Relaxed crystal structures

Bi3In3S8 (R-3m), relaxed in r2SCAN+rVV10:
{"group": "R-3m", "cell": {"a": 8.145, "c": 19.346}, "sites": [["Bi", "9d", 0.5, 0, 0.5], ["In", "3a", 0, 0, 0], ["In", "6c", 0, 0, 0.3817], ["S", "6c", 0, 0, 0.2487], ["S", "18h", 0.1568, 0.8432, 0.0806]]}

InZr2S4 (Cm), relaxed in r2SCAN+rVV10:
{"group": "Cm", "cell": {"a": 15.376, "b": 3.621, "c": 6.266, "beta": 97.84}, "sites": [["In", "2a", 0.25, 0, 0.0833], ["Zr", "2a", -0.0026, 0, 0.0095], ["Zr", "2a", 0.5029, 0, 0.5141], ["S", "2a", 0.1005, 0, 0.7143], ["S", "2a", 0.5989, 0, 0.2093], ["S", "2a", 0.9012, 0, 0.3144], ["S", "2a", 0.3996, 0, 0.8095]]}
